Relaxed point defects in AsV3Ag4Hg4O16 (Pm)

Each is one defect in a periodic cell, named by the atoms that it adds and removes. Nearby atoms may have rearranged, and its site needn't be the most stable one. Unless it was free, the lattice is the bulk crystal's, which may come from another functional.

Ag in place of one V atom (Ag17As4Hg16O64V11, charge -4), relaxed in r2SCAN:
112
Lattice="-10.1851 -7.1687 -0.0216 10.1851 -7.1687 0.0216 0.0038 -7.1687 10.8928" pbc="T T T"
Ag -3.642 -10.795 -0.006
Hg -0.034 -8.989 0.014
V -3.263 -7.242 0.099
V 6.93 -7.174 0.056
O 8.693 -7.216 0.211
Ag -3.674 -3.627 0.34
O -1.514 -7.254 0.377
O -1.356 -3.761 0.584
O 6.33 -8.57 0.779
O -3.885 -5.862 0.825
O -3.902 -8.659 0.881
O 6.335 -5.781 0.901
Hg -0.181 -2.036 0.892
O -1.41 -10.922 0.998
O -6.399 -10.731 1.592
O 3.449 -10.607 1.574
O -8.504 -8.267 1.575
O 1.278 -8.561 1.742
O 1.458 -5.757 1.743
O 1.325 -12.666 1.798
O 3.625 -7.294 2.312
O -6.487 -6.822 2.411
As 1.954 -14.048 2.547
As 1.892 -7.191 2.541
Ag -1.446 -4.498 2.553
V -1.781 -10.914 2.694
Hg -5.097 -8.941 2.671
Hg 5.118 -5.375 2.674
Ag -1.493 -7.334 2.779
Ag 1.321 -3.689 2.829
Ag -1.518 -14.604 2.89
Hg 4.97 -12.329 2.922
Ag 1.465 -10.612 2.916
Hg 4.957 -8.984 2.85
O -3.488 -10.78 3.056
O 6.217 -10.683 3.085
O -1.205 -12.374 3.415
O -1.005 -9.554 3.369
O 9.448 -9.445 3.476
O -3.663 -7.43 3.937
O 6.39 -7.136 3.904
O 1.498 -14.133 4.169
O 1.496 -7.226 4.176
O -1.594 -5.603 4.313
O -6.199 -12.147 4.494
O -6.301 -9.292 4.452
O 3.575 -12.088 4.947
O 3.679 -9.34 4.904
Ag 7.331 -10.58 4.972
O -8.522 -10.782 5.126
Hg 0.102 -16.023 5.27
V -6.817 -10.733 5.278
O 1.222 -10.604 5.262
Ag 3.732 -14.339 5.358
Hg -0.147 -12.549 5.417
Ag -3.71 -10.699 5.39
Ag 3.651 -7.101 5.363
V -3.393 -14.288 5.565
Hg -0.186 -8.983 5.562
V -3.302 -7.269 5.606
Hg -0.023 -5.508 5.614
V 2.991 -10.679 5.665
O -1.662 -14.275 5.82
O -1.649 -7.57 6.191
O 6.208 -13 6.27
O -4.022 -12.868 6.284
O -4.169 -8.596 6.32
O 6.16 -8.532 6.333
O -1.639 -10.894 6.476
O 8.726 -10.646 6.65
O -6.349 -10.693 6.941
O 1.038 -15.559 7.199
O -8.802 -12.679 7.188
O 1.215 -12.727 7.219
O 3.485 -10.673 7.343
O 1.314 -8.302 7.3
O 3.417 -14.293 7.763
O -6.55 -14.116 7.762
As 1.719 -14.169 7.95
As 1.929 -6.92 8.035
Ag 1.643 -17.664 8.074
Ag -1.609 -14.598 8.131
Hg 5.034 -12.491 8.067
V -1.847 -10.915 8.202
Hg 5.035 -8.973 8.152
V -1.862 -17.987 8.271
Hg 5.095 -16.11 8.285
Hg -4.977 -12.463 8.295
Ag 1.337 -10.442 8.374
Ag -1.283 -7.428 8.504
O 6.584 -10.791 8.587
O -3.544 -10.727 8.705
O -1.305 -12.432 8.774
O -0.897 -9.658 8.845
O 8.985 -12.288 8.886
O -1.178 -16.617 9.077
O -3.75 -14.421 9.326
O 6.377 -14.285 9.306
O 1.314 -14.218 9.609
O -8.614 -14.006 9.66
O 3.998 -12.103 10.05
O -6.22 -16.445 10.054
O 3.844 -16.394 10.055
O -6.231 -12.05 10.139
O 1.466 -17.886 10.384
Ag 3.647 -14.223 10.75
Hg 0.022 -12.552 10.718
O 1.629 -10.718 10.66
Hg 0.006 -19.76 10.82
V 3.186 -17.825 10.795
Ag -6.461 -14.289 10.805
V 3.342 -10.706 10.833

Ag in place of one V atom (Ag17As4Hg16O64V11, charge -3, atomic moments summing to 1 μB), relaxed in r2SCAN:
112
Lattice="-10.1851 -7.1687 -0.0216 10.1851 -7.1687 0.0216 0.0038 -7.1687 10.8928" pbc="T T T"
Ag -3.64 -10.779 0.019
Hg -0.036 -8.981 0.029
V -3.257 -7.234 0.11
V 6.936 -7.194 0.076
O 8.702 -7.214 0.246
Ag -3.627 -3.615 0.331
O -1.509 -7.25 0.44
O -1.295 -3.763 0.651
O 6.337 -8.584 0.83
O -3.862 -5.832 0.807
Hg -0.118 -2.014 0.813
O -3.924 -8.632 0.905
O 6.33 -5.787 0.884
O -1.412 -10.888 1.031
O -8.464 -8.257 1.537
O -6.42 -10.754 1.56
O 3.513 -10.576 1.61
O 1.381 -5.762 1.721
O 1.343 -12.658 1.811
O 1.263 -8.564 1.777
O 3.596 -7.26 2.318
O -6.478 -6.822 2.434
As 1.964 -14.054 2.542
As 1.867 -7.17 2.542
Ag -1.393 -4.351 2.644
V -1.794 -10.843 2.723
Hg -5.095 -8.948 2.688
Hg 5.109 -5.389 2.664
Ag -1.542 -14.512 2.831
Ag -1.523 -7.135 2.764
Ag 1.504 -3.661 2.751
Hg 4.987 -12.345 2.933
Ag 1.472 -10.605 2.912
Hg 4.993 -8.988 2.867
O -3.512 -10.797 3.059
O 6.266 -10.733 3.151
O -1.116 -9.416 3.362
O 9.406 -9.413 3.355
O -1.164 -12.279 3.462
O 6.384 -7.18 3.876
O -3.649 -7.403 3.966
O 1.465 -14.189 4.148
O 1.456 -7.159 4.177
O -1.568 -5.492 4.338
O -6.183 -12.119 4.508
O -6.305 -9.277 4.451
O 3.545 -12.068 4.923
O 3.686 -9.314 4.862
O -8.552 -10.778 5.062
Ag 7.245 -10.711 5.073
Hg 0.052 -16.08 5.2
V -6.843 -10.716 5.271
O 1.218 -10.568 5.261
Ag 3.701 -14.321 5.352
Hg -0.13 -12.563 5.419
Ag -3.746 -10.789 5.405
Ag 3.616 -7.081 5.365
V -3.386 -14.363 5.539
V 2.988 -10.648 5.64
Hg -0.21 -8.989 5.555
V -3.327 -7.298 5.641
Hg 0.016 -5.495 5.67
O -1.654 -14.331 5.773
O -1.64 -7.524 6.146
O -4.036 -12.976 6.29
O 6.189 -13.017 6.304
O -4.144 -8.653 6.336
O 6.206 -8.644 6.288
O -1.665 -10.914 6.476
O 8.712 -10.676 6.645
O -6.392 -10.675 6.936
O 1.015 -15.584 7.143
O 1.199 -12.75 7.201
O -8.76 -12.649 7.225
O 3.485 -10.649 7.312
O 1.285 -8.262 7.308
O 3.399 -14.325 7.738
O -6.539 -14.131 7.78
As 1.7 -14.209 7.913
Ag 1.646 -17.629 8.128
Ag -1.609 -14.612 8.103
Hg 5.024 -12.512 8.08
Hg 5.067 -8.984 8.122
As 1.938 -6.908 8.064
V -1.873 -10.94 8.197
V -1.852 -18.001 8.288
Hg 5.085 -16.128 8.288
Hg -5.001 -12.482 8.303
Ag 1.315 -10.427 8.319
Ag -1.278 -7.434 8.503
O 6.607 -10.809 8.614
O -3.574 -10.779 8.705
O -1.309 -12.449 8.778
O -0.942 -9.671 8.846
O 9.005 -12.298 8.905
O -1.158 -16.628 9.071
O -3.713 -14.442 9.334
O 6.404 -14.34 9.323
O 1.297 -14.256 9.575
O -8.608 -14.009 9.687
O -6.179 -16.47 10.029
O 3.996 -12.137 10.022
O 3.855 -16.412 10.06
O -6.242 -12.065 10.179
O 1.478 -17.876 10.439
O 1.642 -10.716 10.592
Hg 0.043 -12.552 10.662
Hg 0.01 -19.743 10.845
V 3.204 -17.828 10.833
Ag -6.446 -14.321 10.808
Ag 3.619 -14.248 10.75
V 3.354 -10.723 10.791

Hg in place of one O atom (Ag16As4Hg17O63V12, charge +2), loosely relaxed in r2SCAN:
112
Lattice="-10.1851 -7.1687 -0.0216 10.1851 -7.1687 0.0216 0.0038 -7.1687 10.8928" pbc="T T T"
Hg 0.04 -12.587 0.017
Ag -3.57 -10.793 -0.007
Hg -0.052 -1.814 0.033
V 6.9 -7.244 0.118
Hg -0.012 -5.426 0.091
V -3.303 -7.169 0.16
Ag -3.646 -3.654 0.187
O -1.57 -7.168 0.41
O 8.636 -7.202 0.429
O -3.91 -8.639 0.826
O 6.192 -5.818 0.801
O 6.267 -8.63 0.853
O -3.956 -5.809 0.991
O -1.44 -10.928 1.057
O -1.358 -3.598 1.199
O -6.406 -10.737 1.459
O 3.759 -10.659 1.617
O 1.259 -12.946 1.822
O -9.007 -8.626 1.816
O 1.225 -8.649 1.761
O 1.241 -5.802 1.865
O -6.645 -7.257 2.155
O 3.483 -7.272 2.366
As 1.854 -14.388 2.514
Hg -5.038 -9.019 2.648
As 1.766 -7.261 2.598
Hg 5.074 -5.43 2.595
V -1.81 -10.836 2.729
Ag 1.607 -3.611 2.691
Ag -1.653 -14.368 2.756
Hg 5.032 -12.602 2.832
Ag 1.617 -10.823 2.75
Hg 5.017 -9.014 2.82
Ag -1.561 -7.101 2.779
V -1.791 -3.552 2.87
O -3.524 -10.847 3.085
O 6.653 -10.631 3.159
O -1.203 -9.332 3.273
O -1.104 -12.201 3.558
O 9.091 -9.327 3.618
O -1.228 -4.995 3.64
O 6.41 -7.329 3.928
O -3.667 -7.253 4.02
O 1.573 -14.349 4.195
O 1.288 -7.291 4.225
O -6.177 -12.092 4.396
O -6.182 -9.349 4.482
O 3.575 -8.954 4.799
O -8.561 -10.767 5.032
O 1.203 -10.377 5.004
Hg 4.038 -11.751 5.138
Ag 3.675 -14.461 5.301
Hg -0.002 -12.673 5.304
V -6.831 -10.744 5.255
Hg 0.043 -16.14 5.419
Ag -3.687 -10.84 5.434
Hg -0.745 -9.097 5.45
Ag 3.792 -6.839 5.442
Hg 0.092 -5.429 5.359
Ag 6.806 -10.799 5.525
V -3.351 -14.452 5.584
V -3.323 -7.2 5.682
O -1.633 -14.444 5.861
V 2.361 -9.457 5.865
O -1.568 -7.128 5.984
O -4.002 -13.017 6.271
O 6.135 -12.944 6.391
O -3.906 -8.658 6.387
O 6.168 -8.697 6.384
O -1.471 -10.898 6.615
O 8.891 -10.775 6.634
O -6.333 -10.785 6.91
O 3.186 -10.539 6.923
O 1.383 -8.377 7.022
O 1.166 -12.991 7.069
O 1.299 -15.815 7.179
O -8.891 -12.792 7.202
O 3.522 -14.275 7.623
O -6.6 -14.224 7.814
As 1.825 -14.355 7.889
As 1.887 -7.011 7.991
Ag 1.692 -17.87 8.213
Hg -4.987 -16.135 8.242
Ag -1.524 -14.334 8.211
Hg -4.984 -12.49 8.229
Hg -5.096 -9.002 8.197
V -1.701 -17.935 8.287
V -1.757 -10.811 8.331
Hg 5.246 -12.655 8.387
Ag 1.404 -11.111 8.368
Ag -1.371 -7.171 8.358
O 6.74 -10.818 8.556
O -3.46 -10.786 8.71
O -1.008 -9.39 8.947
O -1.039 -19.336 9.021
O -1.098 -16.49 9.032
O -1.042 -12.202 9.055
O 6.537 -14.443 9.311
O -3.711 -14.267 9.374
O -8.844 -14.366 9.549
O 1.416 -14.286 9.531
O 3.924 -9.326 9.933
O 3.897 -16.459 10.004
O 3.873 -12.178 9.974
O -6.203 -12.103 10.073
O 1.59 -17.94 10.565
O 1.551 -10.737 10.588
Ag -6.533 -14.304 10.709
V 3.299 -10.733 10.733
V 3.316 -17.871 10.824
Ag 3.486 -14.328 10.842
Hg 0.011 -16.126 10.869

Hg in place of one O atom (Ag16As4Hg17O63V12, charge -2), loosely relaxed in r2SCAN:
112
Lattice="-10.1851 -7.1687 -0.0216 10.1851 -7.1687 0.0216 0.0038 -7.1687 10.8928" pbc="T T T"
Hg -0.007 -12.543 0
Hg -0.011 -8.967 -0.001
V -3.251 -7.208 0.069
V 6.933 -7.132 0.104
Ag -3.557 -3.584 0.206
O -1.518 -7.224 0.363
O 8.667 -7.113 0.391
O -1.518 -10.749 0.768
O -3.919 -8.589 0.805
O -3.897 -5.79 0.819
O 6.265 -5.75 0.842
O 6.292 -8.552 0.852
O -1.298 -3.586 1.118
O 3.786 -10.752 1.573
O -6.549 -10.747 1.623
O -8.949 -8.619 1.743
O 1.239 -5.723 1.767
O 1.261 -12.957 1.91
O 1.265 -8.552 1.91
O -6.627 -7.244 2.266
O 3.561 -7.096 2.296
V -2.012 -10.75 2.454
As 1.847 -14.414 2.569
Ag 1.464 -10.754 2.57
As 1.849 -7.097 2.573
Hg -5.04 -5.388 2.633
Hg -5.167 -8.966 2.728
Hg 5.144 -8.953 2.664
Ag -1.482 -14.373 2.811
Ag -1.485 -7.143 2.81
Hg 5.022 -5.368 2.754
V -1.72 -3.587 2.787
Ag 1.481 -3.586 2.79
O -3.765 -10.745 2.943
O -1.367 -12.141 3.147
O 6.721 -10.757 3.086
O -1.349 -9.37 3.154
O 9.096 -9.337 3.544
O -1.089 -5.009 3.518
O -3.799 -7.155 3.846
O 6.395 -7.191 3.87
O 1.519 -14.521 4.227
O 1.522 -6.989 4.232
O 3.948 -12.237 4.444
O 3.959 -9.279 4.46
O -6.283 -12.148 4.675
O -6.292 -9.352 4.679
O -8.68 -10.759 5.149
Ag -3.594 -10.765 5.303
V 3.924 -10.762 5.326
Hg 1.357 -10.742 5.306
V -6.923 -10.752 5.42
Ag 6.76 -10.766 5.432
Hg 0.083 -16.088 5.472
V -3.438 -14.429 5.539
Ag 3.534 -14.312 5.472
Hg -0.413 -12.742 5.454
Hg -0.423 -8.76 5.475
Ag 3.542 -7.192 5.471
V -3.453 -7.089 5.539
Hg 0.08 -5.43 5.466
O -1.72 -14.625 5.846
O -1.738 -6.877 5.848
O -3.958 -12.974 6.287
O 5.993 -12.882 6.265
O -3.959 -8.551 6.282
O 6.02 -8.643 6.262
O 8.819 -10.757 6.527
O -1.85 -10.752 6.774
O 3.998 -10.763 7.043
O -6.457 -10.757 7.088
O 1.292 -15.746 7.385
O 1.281 -5.79 7.381
O 1.231 -12.924 7.598
O 1.254 -8.614 7.6
O -6.603 -14.331 7.859
O 3.578 -14.347 7.881
Hg -5.097 -12.525 8.148
Ag 1.55 -10.772 8.127
Hg -5.102 -8.981 8.145
V -1.764 -17.918 8.198
Ag 1.513 -17.938 8.214
As 1.871 -14.361 8.198
Ag -1.429 -14.281 8.164
Ag -1.437 -7.205 8.166
As 1.874 -7.168 8.197
Hg -5.056 -16.125 8.264
Hg 5.13 -12.554 8.299
V -1.997 -10.747 8.441
O 6.682 -10.754 8.513
O -3.727 -10.749 8.813
O -1.109 -19.331 8.909
O -1.117 -16.499 8.899
O -1.277 -12.185 9.095
O -1.281 -9.302 9.087
O -3.68 -14.374 9.285
O 6.503 -14.299 9.32
O -8.666 -14.204 9.847
O 1.518 -14.484 9.871
O 3.888 -16.523 10.046
O -6.297 -12.147 10.022
O -6.268 -16.519 10.094
O 3.916 -12.152 10.123
O 1.529 -10.752 10.526
O 1.51 -17.921 10.656
Ag -3.741 -17.925 10.824
V 3.277 -17.92 10.818
Ag 3.77 -14.367 10.838
Ag -6.41 -14.305 10.809
Hg 0.038 -12.595 10.817
Hg 0.034 -8.915 10.815
V 3.246 -10.749 10.858

Hg in place of one Ag atom (Ag15As4Hg17O64V12, charge +1), relaxed in r2SCAN:
112
Lattice="-10.1851 -7.1687 -0.0216 10.1851 -7.1687 0.0216 0.0038 -7.1687 10.8928" pbc="T T T"
Hg -0.001 -8.944 0.009
Hg -0.002 -5.398 0.007
Ag -3.515 -10.759 0.061
V -3.313 -7.167 0.128
Ag -3.516 -3.572 0.062
V 6.867 -7.159 0.178
O -1.584 -7.166 0.421
O 8.597 -7.162 0.446
O -3.955 -8.591 0.859
O 6.225 -8.585 0.909
O -3.952 -5.741 0.857
O 6.227 -5.738 0.918
O -1.372 -10.749 1.216
O -1.372 -3.587 1.217
O -6.448 -10.752 1.514
O 3.745 -10.764 1.529
O 1.183 -12.918 1.825
O -9.013 -8.591 1.804
O 1.187 -8.597 1.819
O 1.182 -5.754 1.821
O -6.689 -7.177 2.27
O 3.49 -7.174 2.276
As 1.797 -14.341 2.534
As 1.792 -7.174 2.547
Hg -5.105 -12.536 2.718
Hg 5.095 -12.515 2.702
Ag 1.575 -10.751 2.705
Hg -5.096 -9.004 2.673
Hg 5.083 -8.975 2.73
Ag 1.562 -3.593 2.702
Ag -1.604 -14.341 2.781
Ag -1.615 -7.172 2.789
V -1.783 -10.745 2.885
V -1.786 -3.59 2.884
O 6.666 -10.759 3.184
O -3.517 -10.742 3.164
O -1.151 -12.181 3.612
O -1.143 -9.319 3.623
O 9.033 -9.326 3.637
O -1.15 -5.019 3.622
O -3.809 -7.161 3.947
O 6.425 -7.164 3.949
O 1.457 -14.342 4.213
O 1.436 -7.177 4.209
O -6.249 -12.136 4.54
O -6.273 -9.273 4.533
O 3.913 -12.261 4.56
O 3.947 -9.396 4.554
O -8.621 -10.746 5.045
O 1.575 -10.775 5.071
Hg 3.576 -14.353 5.32
V 3.296 -10.792 5.318
V -6.901 -10.736 5.296
Ag 3.639 -7.185 5.319
Hg 0.012 -8.933 5.433
Hg 0.007 -5.413 5.431
Hg -0.056 -16.131 5.456
Hg -0.055 -12.547 5.454
Ag -3.528 -10.745 5.517
Ag 6.657 -10.746 5.539
V -3.345 -14.331 5.602
V -3.344 -7.163 5.609
O -1.613 -14.335 5.873
O -1.621 -7.172 5.862
O -3.979 -12.905 6.339
O 6.188 -12.915 6.376
O -4.018 -8.574 6.351
O 6.201 -8.587 6.36
O -1.371 -10.744 6.649
O 8.816 -10.756 6.673
O 3.718 -10.784 6.975
O -6.48 -10.732 6.952
O 1.197 -15.765 7.217
O 1.186 -12.918 7.224
O 1.171 -8.597 7.257
O 1.168 -5.753 7.255
O 3.472 -14.335 7.616
O -6.707 -14.342 7.677
As 1.766 -14.341 7.967
As 1.784 -7.174 7.982
Ag 1.56 -17.933 8.165
Ag -1.569 -14.335 8.231
Hg -5.1 -12.543 8.167
Hg 5.126 -12.524 8.236
Ag 1.571 -10.751 8.165
Hg -5.064 -8.985 8.208
Hg 5.081 -8.968 8.188
Ag -1.569 -7.166 8.227
V -1.767 -17.914 8.328
V -1.768 -10.752 8.327
O -3.496 -10.768 8.602
O 6.69 -10.731 8.624
O -1.139 -19.346 9.059
O -1.106 -16.492 9.057
O -1.111 -12.175 9.054
O -1.141 -9.32 9.062
O -3.72 -14.335 9.345
O 6.45 -14.327 9.394
O -8.763 -14.342 9.621
O 1.451 -14.344 9.626
O 3.932 -16.509 9.991
O -6.255 -12.176 9.971
O 3.923 -12.182 9.999
O 3.933 -9.348 9.996
O 1.572 -17.93 10.524
O 1.567 -10.755 10.524
V 3.304 -17.93 10.755
Ag -6.556 -14.346 10.755
Ag 3.643 -14.348 10.783
V 3.299 -10.759 10.76
Hg 0.01 -19.738 10.885
Hg 0.009 -8.937 10.882

Hg in place of one V atom (Ag16As4Hg17O64V11, charge -3), relaxed in r2SCAN:
112
Lattice="-10.1851 -7.1687 -0.0216 10.1851 -7.1687 0.0216 0.0038 -7.1687 10.8928" pbc="T T T"
Ag -3.606 -10.685 0.003
Ag 3.687 -7.167 0.045
V 6.887 -7.168 0.027
Ag -3.61 -3.65 -0.002
Hg 0.055 -8.882 0.095
Hg 0.06 -5.457 0.088
O -1.166 -7.166 0.277
O 8.612 -7.171 0.396
O 6.186 -8.572 0.701
O 6.188 -5.763 0.701
O -1.378 -10.887 1.177
O -1.378 -3.446 1.175
O -3.651 -8.908 1.342
O -3.657 -5.431 1.329
O 3.645 -10.578 1.581
O 3.647 -3.76 1.565
O 1.27 -12.919 1.735
O -8.917 -8.586 1.713
O 1.358 -8.586 2.134
O 1.355 -5.749 2.135
O -6.672 -7.17 2.304
Ag -1.91 -7.165 2.448
As 1.822 -14.338 2.523
O 3.661 -7.166 2.477
Ag -1.376 -14.331 2.719
Hg -5.053 -12.547 2.685
Hg 5.132 -8.953 2.708
Hg 5.128 -12.448 2.837
Ag 1.499 -10.814 2.791
Hg -5.061 -9.059 2.821
As 1.94 -7.167 2.826
V -1.75 -3.48 2.85
Ag 1.499 -3.522 2.784
V -1.747 -10.852 2.853
O -3.431 -11.114 3.242
O 6.75 -10.39 3.261
O -1.228 -9.358 3.549
O -1.231 -4.971 3.549
O -0.885 -12.17 3.568
O 9.291 -9.328 3.587
O 6.633 -7.164 3.691
O -3.595 -7.171 3.998
O 1.389 -14.337 4.167
O -6.272 -9.374 4.542
O 1.604 -7.168 4.504
O -6.386 -12.162 4.56
O 3.924 -12.135 4.563
O 3.803 -9.345 4.584
O 1.547 -10.796 5.225
O -8.646 -10.717 5.198
Ag 3.615 -14.336 5.264
Hg -0.01 -8.934 5.306
Hg -0.014 -5.409 5.304
V -3.246 -14.333 5.383
V -6.914 -10.775 5.36
V 3.28 -10.735 5.381
Ag 3.891 -7.168 5.448
Ag 6.592 -10.802 5.537
Ag -3.6 -10.701 5.516
Hg -0.034 -16.098 5.568
Hg -0.029 -12.578 5.57
V -3.25 -7.172 5.649
O -1.531 -14.335 5.849
O -1.515 -7.173 5.932
O -3.973 -12.932 6.026
O 6.213 -8.568 6.045
O -3.946 -8.604 6.331
O 6.244 -12.905 6.351
O 8.807 -10.802 6.581
O -1.38 -10.708 6.555
O -6.394 -10.852 7.032
O 3.8 -10.659 7.052
O 1.292 -15.764 7.325
O 1.29 -12.92 7.33
O 1.053 -8.599 7.26
O 1.047 -5.741 7.263
O 3.599 -14.342 7.628
O -6.843 -14.335 7.731
As 1.921 -14.342 8.033
As 1.652 -7.17 7.971
Hg -5.194 -12.536 8.081
Hg 4.996 -8.968 8.099
Ag 1.455 -17.974 8.192
V -1.84 -17.92 8.229
Hg 5.105 -16.138 8.218
Hg 5.112 -12.539 8.21
V -1.844 -10.755 8.225
Ag 1.454 -10.706 8.182
Ag -1.465 -7.166 8.244
Ag -1.653 -14.338 8.464
O -3.591 -10.761 8.516
O 6.599 -10.742 8.542
O -4.068 -14.334 8.741
O -1.228 -16.493 8.891
O -1.235 -12.182 8.889
O -1.189 -19.303 9.042
O -1.19 -9.371 9.033
O 6.517 -14.338 9.224
O -8.913 -14.341 9.615
O 1.67 -14.344 9.696
O 3.863 -16.504 9.991
O 3.867 -12.174 9.977
O -6.475 -12.134 10.125
O 3.714 -9.371 10.135
O 1.397 -17.731 10.594
O 1.4 -10.945 10.583
Ag -6.695 -14.337 10.746
V 3.174 -17.834 10.833
V 3.178 -10.842 10.818
Hg -0.038 -19.695 10.88
Hg -3.804 -14.346 10.873
Hg -0.038 -8.981 10.875

Hg in place of one V atom (Ag16As4Hg17O64V11, charge -2, atomic moments summing to 0.9 μB), loosely relaxed in r2SCAN:
112
Lattice="-10.1851 -7.1687 -0.0216 10.1851 -7.1687 0.0216 0.0038 -7.1687 10.8928" pbc="T T T"
V 6.895 -7.17 0.031
Ag -3.589 -10.659 0.062
Hg 0.08 -8.884 0.134
Ag 3.691 -7.171 0.055
Hg 0.081 -5.452 0.132
Ag -3.59 -3.698 0.066
O 8.624 -7.167 0.388
O -1.167 -7.167 0.469
O 6.217 -8.585 0.704
O 6.213 -5.759 0.709
O -1.379 -10.844 1.177
O -1.376 -3.487 1.179
O -3.625 -8.782 1.343
O -3.632 -5.583 1.313
O 3.703 -10.619 1.576
O 3.705 -3.717 1.57
O 1.254 -12.919 1.742
O -8.934 -8.587 1.724
O 1.4 -8.592 2.13
O 1.401 -5.744 2.132
O -6.685 -7.171 2.282
Ag -2.132 -7.155 2.352
As 1.81 -14.337 2.527
O 3.693 -7.168 2.499
Ag -1.34 -14.332 2.724
Hg -5.028 -12.548 2.699
Hg 5.157 -8.955 2.719
Hg 5.102 -12.479 2.792
Ag 1.518 -10.817 2.777
Hg -5.092 -9.028 2.788
As 1.969 -7.169 2.829
Ag 1.519 -3.52 2.777
V -1.751 -10.807 2.855
V -1.75 -3.522 2.856
O -3.449 -11.028 3.207
O 6.734 -10.476 3.224
O -1.23 -9.293 3.528
O -1.228 -5.032 3.531
O -0.916 -12.128 3.576
O 9.263 -9.367 3.602
O 6.661 -7.164 3.66
O -3.522 -7.164 3.955
O 1.378 -14.335 4.169
O 3.916 -12.166 4.542
O -6.277 -9.34 4.533
O 1.618 -7.168 4.503
O -6.383 -12.131 4.551
O 3.802 -9.378 4.572
O 1.535 -10.815 5.214
O -8.65 -10.698 5.195
Ag 3.576 -14.333 5.317
V -6.915 -10.744 5.344
Hg -0.003 -8.941 5.286
Hg -0.003 -5.397 5.288
V -3.229 -14.333 5.359
V 3.271 -10.768 5.36
Ag 3.908 -7.171 5.43
Ag 6.587 -10.801 5.536
Ag -3.602 -10.701 5.518
Hg -0.033 -16.094 5.581
Hg -0.034 -12.577 5.582
V -3.223 -7.167 5.641
O -1.518 -14.333 5.848
O -3.967 -12.928 5.978
O 6.22 -8.573 5.998
O -1.511 -7.168 5.959
O 6.253 -12.913 6.334
O -3.936 -8.589 6.31
O 8.787 -10.761 6.612
O -1.4 -10.741 6.588
O -6.388 -10.812 7.017
O 3.801 -10.7 7.031
O 1.038 -8.606 7.238
O 1.035 -5.732 7.242
O 1.282 -15.76 7.358
O 1.281 -12.918 7.362
O -6.867 -14.337 7.724
O 3.592 -14.339 7.693
As 1.629 -7.169 7.946
Hg -5.233 -12.515 8.012
Hg 4.954 -8.983 8.023
As 1.907 -14.34 8.071
Ag 1.452 -17.976 8.193
Hg 5.13 -16.132 8.224
Hg 5.132 -12.54 8.221
Ag 1.453 -10.7 8.187
V -1.855 -17.888 8.26
V -1.857 -10.781 8.258
Ag -1.452 -7.167 8.274
Ag -1.56 -14.334 8.536
O -4.08 -14.327 8.615
O -3.599 -10.776 8.559
O 6.587 -10.719 8.578
O -1.247 -12.205 8.949
O -1.202 -19.28 9.048
O -1.245 -16.464 8.951
O -1.201 -9.39 9.045
O 6.51 -14.335 9.226
O -8.951 -14.339 9.586
O 1.62 -14.342 9.736
O 3.878 -16.506 10.002
O 3.88 -12.176 9.999
O -6.452 -12.14 10.11
O 3.737 -9.373 10.12
O 1.421 -17.744 10.604
O 1.423 -10.932 10.599
Hg -3.903 -14.404 10.694
Ag -6.778 -14.34 10.721
V 3.202 -17.847 10.833
V 3.204 -10.832 10.827
Hg -0.049 -19.681 10.885
Hg -0.047 -8.99 10.882
